Relaxed structures from a DFT study of these cases:
- FC6H4NH2 adsorbed on amorphous SiO2 with 4.1 OH per nm²
- the reaction OH* + FC6H4NH2 → C6H5FN* + H2O on amorphous SiO2 with 4.1 OH per nm²
- the reaction FC6H4NH2 → C6H5FN* + H* (by N-H scission, opening one of the surface's Si-O bonds) on amorphous SiO2 with 4.1 OH per nm²

They can include metastable forms and reference structures, such as a clean host or a free molecule. Learned potentials proposed many of the starting structures, and made any amorphous part.

A slab (C6FH18NO60Si29), relaxed in r2SCAN+rVV10 with the first 34 atoms held:
115
Lattice="12.0481 0 0 -0.1842 12.0409 0 0 0 32.5" pbc="T T F"
H 6.495 8.504 6
H 1.397 2.37 6.221
H 5.891 4.253 6.189
H 11.44 11.547 6.236
O 0.269 11.59 6.618
O 0.771 2.226 6.933
O 8.161 3.645 7.092
H 10.634 4.226 7.212
Si 6.606 3.958 7.436
Si 6.571 8.685 7.449
Si 0.771 0.764 7.654
O 7.192 10.182 7.744
H 2.94 4.14 7.884
Si 9.444 3.98 8.027
O 5.941 2.668 8.148
O 7.549 7.546 8.092
O 5.076 8.57 8.086
O 2.237 0.405 8.21
O 6.488 5.182 8.481
O 9.145 0.083 8.704
O 11.695 0.874 8.784
O 9.067 5.368 8.81
O 3.884 10.753 8.875
O 9.703 2.679 8.951
Si 7.654 6.183 8.968
Si 7.948 10.878 9
Si 3.326 0.06 9.346
Si 10.2 1.178 9.301
Si 4.285 9.267 9.312
O 8.806 9.659 9.647
O 2.968 8.441 9.835
O 6.863 11.426 10.101
O 5.329 9.28 10.562
O 2.308 11.819 10.685
Si 3.019 4.295 9.329
O 3.009 5.89 9.468
O 4.47 1.165 9.663
Si 5.367 2.514 9.67
O 4.389 3.748 9.99
O 1.812 3.58 10.144
O 7.32 6.415 10.536
Si 2.842 7.022 10.577
O 6.531 2.612 10.811
O 10.363 1.101 10.902
Si 9.192 9.468 11.214
O 1.394 6.794 11.275
O 11.733 3.288 11.543
O 10.677 9.998 11.498
O 4.124 7.033 11.585
Si 1.301 3.319 11.66
O 9 7.956 11.705
Si 7.112 11.494 11.703
O 9.048 3.184 11.771
Si 10.46 2.374 11.908
Si 4.962 8.399 11.912
O 7.992 0.857 12.023
Si 7.621 2.428 12.003
Si 7.657 7.076 11.967
Si 2.005 0.284 12.136
O 8.171 10.354 12.106
O 1.943 1.916 12.212
O 0.331 11.784 12.374
O 6.408 7.995 12.487
O 1.697 4.584 12.621
Si 1.173 6.128 12.747
O 5.868 11.356 12.73
Si 11.424 10.571 12.807
O 3.979 9.271 12.851
O 7.955 6.054 13.171
O 2.76 11.635 13.274
O 10.74 1.842 13.404
O 11.722 6.135 13.372
O 0.224 9.322 13.371
O 7.144 2.736 13.514
O 1.969 7.195 13.695
O 10.362 11.222 13.877
H 4.426 2.686 13.973
Si 3.371 10.284 13.956
F 5.54 4.999 14.308
Si 1.169 8.453 14.369
H 8 10.385 14.427
Si 5.957 11.294 14.381
Si 10.314 0.702 14.455
C 3.897 3.35 14.645
Si 8.246 6.478 14.729
O 9.709 7.217 14.733
O 8.773 0.956 14.833
O 7.138 10.272 14.846
Si 7.404 1.866 14.885
C 4.402 4.608 14.913
Si 11.19 6.591 14.868
O 2.283 9.505 14.882
O 4.571 10.7 14.938
O 6.25 0.736 14.975
H 2.293 1.985 15.051
H 7.054 8.366 15.125
C 2.707 2.968 15.249
O 7.12 7.429 15.364
O 0.16 7.756 15.432
O 8.372 5.139 15.645
O 11.301 0.912 15.741
C 3.773 5.49 15.772
H 9.3 4.995 15.924
O 11.058 5.342 15.871
H 7.579 3.738 16.041
H 4.213 6.462 15.955
C 2.032 3.848 16.089
H 11.757 4.636 16.107
O 7.329 2.797 16.173
H 11.301 0.215 16.401
H 0.439 2.589 16.351
C 2.572 5.106 16.352
N 0.751 3.517 16.622
H 2.04 5.794 17
H 0.725 3.592 17.632

A slab (C6FH18NO60Si29), relaxed in r2SCAN+rVV10 with the first 34 atoms held:
115
Lattice="12.0481 0 0 -0.1842 12.0409 0 0 0 32.5" pbc="T T F"
H 6.495 8.504 6
H 1.397 2.37 6.221
H 5.891 4.253 6.189
H 11.44 11.547 6.236
O 0.269 11.59 6.618
O 0.771 2.226 6.933
O 8.161 3.645 7.092
H 10.634 4.226 7.212
Si 6.606 3.958 7.436
Si 6.571 8.685 7.449
Si 0.771 0.764 7.654
O 7.192 10.182 7.744
H 2.94 4.14 7.884
Si 9.444 3.98 8.027
O 5.941 2.668 8.148
O 7.549 7.546 8.092
O 5.076 8.57 8.086
O 2.237 0.405 8.21
O 6.488 5.182 8.481
O 9.145 0.083 8.704
O 11.695 0.874 8.784
O 9.067 5.368 8.81
O 3.884 10.753 8.875
O 9.703 2.679 8.951
Si 7.654 6.183 8.968
Si 7.948 10.878 9
Si 3.326 0.06 9.346
Si 10.2 1.178 9.301
Si 4.285 9.267 9.312
O 8.806 9.659 9.647
O 2.968 8.441 9.835
O 6.863 11.426 10.101
O 5.329 9.28 10.562
O 2.308 11.819 10.685
Si 3.018 4.296 9.33
O 3.013 5.892 9.456
O 4.471 1.165 9.661
Si 5.365 2.515 9.669
O 4.388 3.749 9.989
O 1.812 3.589 10.151
O 7.317 6.414 10.536
Si 2.848 7.019 10.57
O 6.528 2.615 10.813
O 10.348 1.096 10.903
Si 9.199 9.468 11.213
O 1.403 6.784 11.272
O 11.728 3.283 11.534
O 10.685 9.987 11.5
O 4.131 7.03 11.572
Si 1.296 3.315 11.665
O 8.998 7.954 11.71
Si 7.108 11.485 11.705
O 9.041 3.178 11.777
Si 10.457 2.367 11.912
Si 4.957 8.399 11.909
Si 7.613 2.428 12.008
Si 7.651 7.081 11.962
Si 2.006 0.281 12.14
O 7.963 0.855 12.055
O 8.177 10.353 12.099
O 1.939 1.913 12.209
O 0.335 11.775 12.379
O 6.403 7.992 12.491
O 1.689 4.577 12.636
Si 1.185 6.126 12.747
O 5.864 11.314 12.724
O 3.97 9.261 12.849
Si 11.413 10.575 12.818
O 7.941 6.047 13.168
O 2.771 11.636 13.271
O 10.741 1.843 13.403
O 11.724 6.141 13.361
O 0.206 9.321 13.392
O 7.124 2.768 13.52
O 1.968 7.201 13.695
O 10.33 11.233 13.853
H 5.747 4.454 14.015
Si 3.375 10.283 13.956
H 4.201 2.58 14.201
N 5.062 5.089 14.396
Si 1.172 8.462 14.374
Si 5.968 11.269 14.375
Si 10.339 0.703 14.48
H 8.039 10.414 14.519
Si 8.261 6.469 14.72
O 9.714 7.207 14.742
H 5.446 5.946 14.766
Si 11.204 6.609 14.847
O 6.269 0.72 14.939
O 8.798 1.016 14.854
Si 7.403 1.867 14.887
C 3.622 3.202 14.874
O 2.288 9.507 14.882
O 7.147 10.249 14.851
O 4.583 10.681 14.935
C 4.009 4.534 15.089
H 7.048 8.348 15.132
H 2.193 1.649 15.321
O 7.103 7.399 15.338
O 0.172 7.745 15.439
C 2.499 2.674 15.491
O 8.356 5.121 15.624
O 11.338 0.725 15.74
O 11.066 5.33 15.847
H 9.261 4.947 15.937
H 11.828 4.776 16.045
C 3.259 5.312 15.982
H 7.506 3.726 16.079
H 11.58 1.541 16.188
O 7.25 2.788 16.177
H 3.562 6.333 16.184
C 1.771 3.489 16.334
C 2.137 4.791 16.611
F 0.624 2.997 16.929
H 1.575 5.384 17.324

A slab (C6FH18NO60Si29), relaxed in r2SCAN+rVV10 with the first 34 atoms held:
115
Lattice="12.0481 0 0 -0.1842 12.0409 0 0 0 32.5" pbc="T T F"
H 6.495 8.504 6
H 1.397 2.37 6.221
H 5.891 4.253 6.189
H 11.44 11.547 6.236
O 0.269 11.59 6.618
O 0.771 2.226 6.933
O 8.161 3.645 7.092
H 10.634 4.226 7.212
Si 6.606 3.958 7.436
Si 6.571 8.685 7.449
Si 0.771 0.764 7.654
O 7.192 10.182 7.744
H 2.94 4.14 7.884
Si 9.444 3.98 8.027
O 5.941 2.668 8.148
O 7.549 7.546 8.092
O 5.076 8.57 8.086
O 2.237 0.405 8.21
O 6.488 5.182 8.481
O 9.145 0.083 8.704
O 11.695 0.874 8.784
O 9.067 5.368 8.81
O 3.884 10.753 8.875
O 9.703 2.679 8.951
Si 7.654 6.183 8.968
Si 7.948 10.878 9
Si 3.326 0.06 9.346
Si 10.2 1.178 9.301
Si 4.285 9.267 9.312
O 8.806 9.659 9.647
O 2.968 8.441 9.835
O 6.863 11.426 10.101
O 5.329 9.28 10.562
O 2.308 11.819 10.685
Si 3.016 4.292 9.328
O 3.011 5.888 9.46
O 4.469 1.165 9.662
Si 5.367 2.514 9.67
O 4.385 3.747 9.99
O 1.809 3.579 10.145
O 7.317 6.419 10.535
Si 2.845 7.019 10.568
O 6.523 2.618 10.815
O 10.344 1.091 10.901
Si 9.192 9.473 11.218
O 1.394 6.792 11.259
O 11.722 3.273 11.53
O 10.674 10 11.516
O 4.126 7.027 11.579
Si 1.287 3.312 11.658
O 8.997 7.957 11.712
Si 7.104 11.489 11.707
O 9.035 3.18 11.766
Si 10.444 2.363 11.91
Si 4.959 8.397 11.907
O 7.957 0.86 12.049
Si 7.606 2.434 12.015
Si 7.654 7.079 11.965
Si 2 0.283 12.135
O 8.169 10.355 12.103
O 1.942 1.918 12.223
O 0.332 11.78 12.379
O 6.4 7.989 12.492
O 1.681 4.582 12.619
Si 1.165 6.131 12.728
O 5.857 11.318 12.725
O 3.963 9.261 12.839
Si 11.406 10.585 12.833
O 7.938 6.04 13.164
O 11.706 6.15 13.336
O 2.761 11.64 13.279
O 10.718 1.84 13.398
O 0.207 9.327 13.394
O 7.129 2.768 13.524
O 1.956 7.191 13.687
Si 3.368 10.273 13.947
O 10.359 11.254 13.891
Si 1.166 8.453 14.374
Si 5.953 11.283 14.377
Si 10.319 0.733 14.512
H 3.693 2.699 14.496
H 8.028 10.464 14.613
H 4.16 5.132 14.702
Si 8.246 6.438 14.725
O 9.705 7.172 14.749
O 8.758 0.979 14.85
Si 11.198 6.592 14.838
O 6.225 0.739 14.936
Si 7.383 1.868 14.886
O 2.278 9.508 14.878
O 7.12 10.266 14.875
O 4.561 10.694 14.933
H 7.023 8.301 15.143
C 3.173 3.288 15.244
H 2.549 0.839 15.293
C 3.445 4.646 15.354
O 7.107 7.363 15.369
O 0.16 7.736 15.43
O 8.367 5.08 15.612
O 11.2 0.938 15.834
H 0.131 1.043 15.756
O 11.115 5.297 15.819
H 9.276 4.894 15.904
N 1.933 1.299 15.952
C 2.25 2.675 16.089
H 7.512 3.708 16.09
H 11.92 4.826 16.077
O 7.236 2.776 16.188
C 2.792 5.379 16.327
F 3.056 6.694 16.451
H 1.99 0.807 16.837
C 1.599 3.44 17.06
C 1.878 4.797 17.191
H 0.88 2.968 17.722
H 1.405 5.4 17.957

A slab (C6FH18NO60Si29), relaxed in r2SCAN+rVV10 with the first 34 atoms held:
115
Lattice="12.0481 0 0 -0.1842 12.0409 0 0 0 32.5" pbc="T T F"
H 6.495 8.504 6
H 1.397 2.37 6.221
H 5.891 4.253 6.189
H 11.44 11.547 6.236
O 0.269 11.59 6.618
O 0.771 2.226 6.933
O 8.161 3.645 7.092
H 10.634 4.226 7.212
Si 6.606 3.958 7.436
Si 6.571 8.685 7.449
Si 0.771 0.764 7.654
O 7.192 10.182 7.744
H 2.94 4.14 7.884
Si 9.444 3.98 8.027
O 5.941 2.668 8.148
O 7.549 7.546 8.092
O 5.076 8.57 8.086
O 2.237 0.405 8.21
O 6.488 5.182 8.481
O 9.145 0.083 8.704
O 11.695 0.874 8.784
O 9.067 5.368 8.81
O 3.884 10.753 8.875
O 9.703 2.679 8.951
Si 7.654 6.183 8.968
Si 7.948 10.878 9
Si 3.326 0.06 9.346
Si 10.2 1.178 9.301
Si 4.285 9.267 9.312
O 8.806 9.659 9.647
O 2.968 8.441 9.835
O 6.863 11.426 10.101
O 5.329 9.28 10.562
O 2.308 11.819 10.685
Si 3.025 4.298 9.325
O 3.028 5.893 9.452
O 4.471 1.164 9.661
Si 5.37 2.512 9.672
O 4.387 3.744 9.991
O 1.809 3.597 10.141
O 7.319 6.42 10.534
Si 2.854 7.018 10.566
O 6.53 2.619 10.813
O 10.349 1.094 10.903
Si 9.193 9.469 11.215
O 1.402 6.772 11.252
O 11.723 3.278 11.532
O 10.679 9.996 11.495
Si 1.29 3.31 11.646
O 4.131 7.028 11.579
O 8.998 7.956 11.713
Si 7.104 11.488 11.706
O 9.04 3.176 11.79
Si 10.45 2.363 11.913
Si 4.961 8.4 11.912
O 7.967 0.858 12.038
Si 7.604 2.43 12.02
Si 7.656 7.074 11.968
Si 2.007 0.28 12.14
O 8.175 10.357 12.105
O 1.938 1.92 12.217
O 0.327 11.789 12.364
O 6.405 7.989 12.493
O 1.671 4.569 12.637
Si 1.152 6.129 12.723
O 5.862 11.32 12.726
O 3.965 9.258 12.845
Si 11.426 10.573 12.804
O 7.945 6.031 13.158
O 11.697 6.154 13.326
O 2.754 11.621 13.27
O 10.751 1.833 13.405
O 0.234 9.319 13.351
O 7.121 2.75 13.529
O 1.956 7.172 13.69
O 10.367 11.223 13.874
Si 3.364 10.272 13.956
Si 1.163 8.446 14.362
H 7.988 10.341 14.436
Si 5.951 11.265 14.38
Si 10.302 0.698 14.46
H 1.233 3.518 14.579
Si 8.26 6.407 14.725
O 8.755 0.947 14.809
Si 11.192 6.577 14.847
O 9.699 7.178 14.751
O 7.123 10.235 14.85
Si 7.379 1.849 14.887
O 2.278 9.488 14.878
O 4.565 10.674 14.937
O 6.237 0.712 14.959
H 3.028 5.175 14.952
H 6.997 8.236 15.165
O 7.096 7.298 15.383
O 0.142 7.754 15.41
N 1.07 3.476 15.579
O 8.419 5.042 15.591
O 11.268 0.936 15.749
H 0.628 2.584 15.787
H 11.914 4.612 15.789
O 11.149 5.284 15.805
C 3.219 4.603 15.852
H 9.344 4.893 15.873
H 7.577 3.672 16.116
O 7.303 2.737 16.203
H 5.12 5.558 16.23
C 2.292 3.658 16.291
H 11.09 0.436 16.548
C 4.394 4.823 16.557
C 2.553 2.933 17.45
C 4.626 4.088 17.705
H 1.839 2.194 17.795
C 3.726 3.146 18.165
F 5.76 4.3 18.397
H 3.947 2.584 19.063

A slab (C6FH18NO60Si29), relaxed in r2SCAN+rVV10 with the first 34 atoms held:
115
Lattice="12.0481 0 0 -0.1842 12.0409 0 0 0 32.5" pbc="T T F"
H 6.495 8.504 6
H 1.397 2.37 6.221
H 5.891 4.253 6.189
H 11.44 11.547 6.236
O 0.269 11.59 6.618
O 0.771 2.226 6.933
O 8.161 3.645 7.092
H 10.634 4.226 7.212
Si 6.606 3.958 7.436
Si 6.571 8.685 7.449
Si 0.771 0.764 7.654
O 7.192 10.182 7.744
H 2.94 4.14 7.884
Si 9.444 3.98 8.027
O 5.941 2.668 8.148
O 7.549 7.546 8.092
O 5.076 8.57 8.086
O 2.237 0.405 8.21
O 6.488 5.182 8.481
O 9.145 0.083 8.704
O 11.695 0.874 8.784
O 9.067 5.368 8.81
O 3.884 10.753 8.875
O 9.703 2.679 8.951
Si 7.654 6.183 8.968
Si 7.948 10.878 9
Si 3.326 0.06 9.346
Si 10.2 1.178 9.301
Si 4.285 9.267 9.312
O 8.806 9.659 9.647
O 2.968 8.441 9.835
O 6.863 11.426 10.101
O 5.329 9.28 10.562
O 2.308 11.819 10.685
Si 3.017 4.295 9.33
O 3.015 5.892 9.454
O 4.471 1.164 9.661
Si 5.365 2.514 9.669
O 4.387 3.748 9.989
O 1.81 3.593 10.154
O 7.317 6.416 10.535
Si 2.851 7.018 10.568
O 6.527 2.615 10.814
O 10.345 1.095 10.903
Si 9.199 9.467 11.213
O 1.407 6.785 11.271
O 11.725 3.28 11.535
O 10.686 9.986 11.496
O 4.135 7.028 11.57
Si 1.293 3.315 11.667
O 8.998 7.954 11.713
Si 7.108 11.483 11.705
O 9.039 3.176 11.783
Si 10.455 2.364 11.915
Si 4.957 8.398 11.909
Si 7.609 2.427 12.012
Si 7.651 7.081 11.962
Si 2.006 0.281 12.14
O 7.959 0.854 12.057
O 8.179 10.353 12.099
O 1.94 1.914 12.21
O 0.334 11.777 12.377
O 6.403 7.992 12.494
O 1.681 4.577 12.639
Si 1.182 6.129 12.743
O 5.865 11.307 12.725
O 3.966 9.259 12.846
Si 11.413 10.575 12.814
O 7.937 6.042 13.165
O 11.717 6.158 13.344
O 2.77 11.636 13.272
O 10.741 1.837 13.405
O 0.211 9.321 13.382
O 7.115 2.764 13.522
O 1.966 7.195 13.699
O 10.329 11.229 13.849
Si 3.373 10.281 13.954
H 5.656 4.46 14.057
H 4.14 2.577 14.225
Si 1.171 8.462 14.37
Si 5.968 11.261 14.376
Si 10.336 0.697 14.48
N 4.974 5.087 14.457
H 8.035 10.401 14.522
Si 8.259 6.451 14.72
O 9.707 7.197 14.746
H 5.369 5.931 14.845
Si 11.202 6.612 14.837
O 6.266 0.712 14.941
O 8.794 1.013 14.851
Si 7.397 1.861 14.886
C 3.561 3.178 14.918
O 2.286 9.506 14.881
O 7.144 10.239 14.854
O 4.581 10.674 14.935
H 7.035 8.315 15.143
C 3.933 4.512 15.151
H 2.17 1.592 15.364
O 7.097 7.368 15.35
O 0.164 7.751 15.432
C 2.459 2.62 15.545
O 8.369 5.097 15.613
O 11.33 0.711 15.742
O 11.098 5.32 15.824
H 9.276 4.917 15.917
H 11.897 4.814 16.014
H 7.513 3.713 16.083
C 3.182 5.264 16.065
H 11.57 1.518 16.209
O 7.241 2.78 16.179
H 3.468 6.287 16.278
C 1.733 3.404 16.42
C 2.082 4.71 16.709
F 0.624 2.874 17.042
H 1.527 5.277 17.448

A slab (C6FH18NO60Si29), relaxed in r2SCAN+rVV10 with the first 34 atoms held:
115
Lattice="12.0481 0 0 -0.1842 12.0409 0 0 0 32.5" pbc="T T F"
H 6.495 8.504 6
H 1.397 2.37 6.221
H 5.891 4.253 6.189
H 11.44 11.547 6.236
O 0.269 11.59 6.618
O 0.771 2.226 6.933
O 8.161 3.645 7.092
H 10.634 4.226 7.212
Si 6.606 3.958 7.436
Si 6.571 8.685 7.449
Si 0.771 0.764 7.654
O 7.192 10.182 7.744
H 2.94 4.14 7.884
Si 9.444 3.98 8.027
O 5.941 2.668 8.148
O 7.549 7.546 8.092
O 5.076 8.57 8.086
O 2.237 0.405 8.21
O 6.488 5.182 8.481
O 9.145 0.083 8.704
O 11.695 0.874 8.784
O 9.067 5.368 8.81
O 3.884 10.753 8.875
O 9.703 2.679 8.951
Si 7.654 6.183 8.968
Si 7.948 10.878 9
Si 3.326 0.06 9.346
Si 10.2 1.178 9.301
Si 4.285 9.267 9.312
O 8.806 9.659 9.647
O 2.968 8.441 9.835
O 6.863 11.426 10.101
O 5.329 9.28 10.562
O 2.308 11.819 10.685
Si 3.017 4.291 9.328
O 3.014 5.887 9.458
O 4.469 1.165 9.662
Si 5.367 2.514 9.67
O 4.386 3.747 9.99
O 1.81 3.578 10.144
O 7.318 6.419 10.535
Si 2.845 7.018 10.566
O 6.524 2.618 10.814
O 10.345 1.092 10.901
Si 9.193 9.474 11.218
O 1.392 6.789 11.253
O 11.722 3.276 11.528
O 10.674 10.003 11.517
O 4.125 7.026 11.578
Si 1.287 3.312 11.656
O 8.998 7.958 11.713
Si 7.104 11.489 11.706
O 9.034 3.181 11.767
Si 10.445 2.365 11.909
Si 4.959 8.396 11.906
O 7.958 0.86 12.049
Si 7.606 2.434 12.015
Si 7.656 7.079 11.966
Si 2.001 0.282 12.137
O 8.168 10.355 12.103
O 1.941 1.917 12.222
O 0.335 11.777 12.384
O 6.4 7.987 12.492
O 1.681 4.582 12.617
Si 1.165 6.131 12.723
O 5.857 11.319 12.725
O 3.964 9.261 12.838
Si 11.404 10.586 12.837
O 7.942 6.042 13.165
O 11.707 6.148 13.334
O 2.765 11.642 13.28
O 10.722 1.843 13.397
O 0.196 9.323 13.401
O 7.124 2.768 13.523
O 1.956 7.194 13.677
Si 3.37 10.273 13.946
O 10.355 11.259 13.892
Si 1.166 8.452 14.372
Si 5.954 11.282 14.377
Si 10.319 0.739 14.511
H 3.755 2.642 14.48
H 4.294 5.064 14.632
H 8.028 10.455 14.595
Si 8.25 6.438 14.727
O 8.759 0.987 14.85
Si 11.202 6.587 14.838
O 9.71 7.17 14.755
O 6.226 0.737 14.938
Si 7.381 1.87 14.887
O 2.276 9.509 14.874
O 7.123 10.266 14.872
O 4.563 10.692 14.933
H 7.023 8.298 15.146
C 3.241 3.267 15.203
H 2.549 0.838 15.311
C 3.552 4.618 15.283
O 7.111 7.361 15.372
O 0.169 7.726 15.432
O 8.37 5.078 15.612
H 0.131 1.066 15.749
O 11.203 0.946 15.832
O 11.119 5.288 15.814
N 1.936 1.332 15.948
H 9.279 4.887 15.899
C 2.285 2.704 16.047
H 11.921 4.793 16.031
H 7.51 3.709 16.09
O 7.229 2.779 16.187
C 2.903 5.397 16.223
F 3.205 6.706 16.319
H 1.973 0.868 16.849
C 1.639 3.514 16.984
C 1.955 4.867 17.082
H 0.901 3.08 17.65
H 1.482 5.506 17.818

A slab (C6FH16NO59Si29), relaxed in r2SCAN+rVV10 with the first 34 atoms held:
112
Lattice="12.0481 0 0 -0.1842 12.0409 0 0 0 32.5" pbc="T T F"
H 6.495 8.504 6
H 1.397 2.37 6.221
H 5.891 4.253 6.189
H 11.44 11.547 6.236
O 0.269 11.59 6.618
O 0.771 2.226 6.933
O 8.161 3.645 7.092
H 10.634 4.226 7.212
Si 6.606 3.958 7.436
Si 6.571 8.685 7.449
Si 0.771 0.764 7.654
O 7.192 10.182 7.744
H 2.94 4.14 7.884
Si 9.444 3.98 8.027
O 5.941 2.668 8.148
O 7.549 7.546 8.092
O 5.076 8.57 8.086
O 2.237 0.405 8.21
O 6.488 5.182 8.481
O 9.145 0.083 8.704
O 11.695 0.874 8.784
O 9.067 5.368 8.81
O 3.884 10.753 8.875
O 9.703 2.679 8.951
Si 7.654 6.183 8.968
Si 7.948 10.878 9
Si 3.326 0.06 9.346
Si 10.2 1.178 9.301
Si 4.285 9.267 9.312
O 8.806 9.659 9.647
O 2.968 8.441 9.835
O 6.863 11.426 10.101
O 5.329 9.28 10.562
O 2.308 11.819 10.685
Si 3.019 4.302 9.329
O 3.027 5.897 9.457
O 4.473 1.162 9.66
Si 5.365 2.513 9.669
O 4.385 3.745 9.99
O 1.805 3.612 10.153
O 7.312 6.43 10.529
Si 2.852 7.021 10.574
O 6.527 2.613 10.817
O 10.345 1.094 10.904
Si 9.2 9.465 11.212
O 1.407 6.785 11.271
O 11.732 3.277 11.544
O 10.683 10.001 11.481
O 4.134 7.031 11.581
Si 1.301 3.323 11.668
O 9 7.955 11.715
Si 7.106 11.479 11.703
O 9.042 3.173 11.777
Si 10.458 2.365 11.911
Si 4.961 8.403 11.915
Si 7.612 2.426 12.009
Si 7.654 7.075 11.964
Si 2.01 0.293 12.139
O 7.957 0.85 12.062
O 8.178 10.351 12.104
O 1.963 1.926 12.198
O 0.325 11.812 12.365
O 6.407 7.994 12.499
O 1.681 4.583 12.648
Si 1.158 6.134 12.744
O 5.859 11.298 12.716
Si 11.422 10.592 12.791
O 3.966 9.26 12.853
O 7.934 6.007 13.131
O 11.697 6.173 13.334
O 0.24 9.347 13.341
O 2.76 11.627 13.265
O 10.732 1.839 13.407
O 7.147 2.747 13.534
O 1.952 7.186 13.711
O 10.336 11.237 13.836
Si 3.354 10.278 13.957
Si 1.152 8.465 14.359
H 7.966 10.259 14.359
Si 5.952 11.23 14.363
Si 10.34 0.706 14.48
Si 8.267 6.327 14.708
O 9.678 7.146 14.732
O 7.13 10.218 14.84
O 6.25 0.687 14.935
O 8.795 0.985 14.879
Si 7.399 1.809 14.852
H 0.283 3.123 14.912
Si 11.189 6.595 14.854
O 2.27 9.503 14.886
O 4.563 10.672 14.941
H 2.632 3.884 15.13
H 6.969 8.11 15.199
C 1.011 2.488 15.398
O 7.095 7.177 15.414
O 0.114 7.798 15.404
C 2.319 2.93 15.535
O 8.576 4.967 15.513
H 7.93 4.292 15.794
N 11.316 0.845 15.871
C 0.615 1.265 15.943
O 11.309 5.339 15.855
H 10.46 4.895 16.009
C 3.211 2.148 16.236
O 7.286 2.76 16.169
F 4.478 2.622 16.423
H 11.095 0.175 16.596
C 1.561 0.484 16.616
H 6.414 2.764 16.58
C 2.867 0.927 16.778
H 1.085 11.564 17.026
H 3.602 0.335 17.307

A slab (H12O60Si29), relaxed in r2SCAN+rVV10 with the first 34 atoms held:
101
Lattice="12.0481 0 0 -0.1842 12.0409 0 0 0 32.5" pbc="T T F"
H 6.495 8.504 6
H 1.397 2.37 6.221
H 5.891 4.253 6.189
H 11.44 11.547 6.236
O 0.269 11.59 6.618
O 0.771 2.226 6.933
O 8.161 3.645 7.092
H 10.634 4.226 7.212
Si 6.606 3.958 7.436
Si 6.571 8.685 7.449
Si 0.771 0.764 7.654
O 7.192 10.182 7.744
H 2.94 4.14 7.884
Si 9.444 3.98 8.027
O 5.941 2.668 8.148
O 7.549 7.546 8.092
O 5.076 8.57 8.086
O 2.237 0.405 8.21
O 6.488 5.182 8.481
O 9.145 0.083 8.704
O 11.695 0.874 8.784
O 9.067 5.368 8.81
O 3.884 10.753 8.875
O 9.703 2.679 8.951
Si 7.654 6.183 8.968
Si 7.948 10.878 9
Si 3.326 0.06 9.346
Si 10.2 1.178 9.301
Si 4.285 9.267 9.312
O 8.806 9.659 9.647
O 2.968 8.441 9.835
O 6.863 11.426 10.101
O 5.329 9.28 10.562
O 2.308 11.819 10.685
Si 3.018 4.295 9.329
O 3.017 5.891 9.454
O 4.471 1.165 9.66
Si 5.367 2.514 9.67
O 4.386 3.747 9.988
O 1.809 3.596 10.157
O 7.323 6.418 10.537
Si 2.855 7.018 10.568
O 6.529 2.623 10.811
O 10.352 1.095 10.902
Si 9.196 9.472 11.215
O 1.409 6.781 11.27
O 11.729 3.278 11.547
O 10.682 9.995 11.5
O 4.136 7.026 11.575
Si 1.297 3.309 11.668
O 9.001 7.959 11.715
Si 7.106 11.491 11.705
O 9.043 3.181 11.776
Si 10.452 2.364 11.912
Si 4.961 8.4 11.91
O 7.967 0.861 12.033
Si 7.609 2.434 12.011
Si 7.656 7.082 11.966
Si 2.01 0.279 12.142
O 8.179 10.361 12.104
O 1.946 1.913 12.217
O 0.335 11.779 12.373
O 6.407 7.997 12.49
O 1.687 4.568 12.65
Si 1.178 6.12 12.737
O 5.863 11.324 12.725
O 3.964 9.254 12.846
Si 11.427 10.571 12.813
O 7.942 6.053 13.173
O 11.711 6.142 13.336
O 2.764 11.619 13.268
O 10.728 1.831 13.404
O 0.225 9.308 13.365
O 7.134 2.756 13.524
O 1.964 7.169 13.71
O 10.369 11.22 13.883
Si 3.37 10.273 13.956
Si 1.173 8.448 14.366
Si 5.952 11.277 14.378
Si 10.306 0.699 14.47
H 8.01 10.404 14.474
Si 8.234 6.461 14.734
O 8.748 0.93 14.807
Si 11.194 6.599 14.828
O 9.704 7.182 14.762
Si 7.387 1.848 14.876
O 2.281 9.494 14.882
O 7.135 10.26 14.852
O 4.573 10.672 14.937
O 6.228 0.727 14.951
H 7.023 8.34 15.131
O 7.109 7.404 15.37
O 0.152 7.745 15.42
O 8.341 5.111 15.635
O 11.261 0.954 15.751
H 11.826 4.657 15.841
O 11.113 5.3 15.814
H 9.249 4.916 15.918
H 7.534 3.698 16.073
O 7.322 2.75 16.187
H 11.155 0.409 16.532
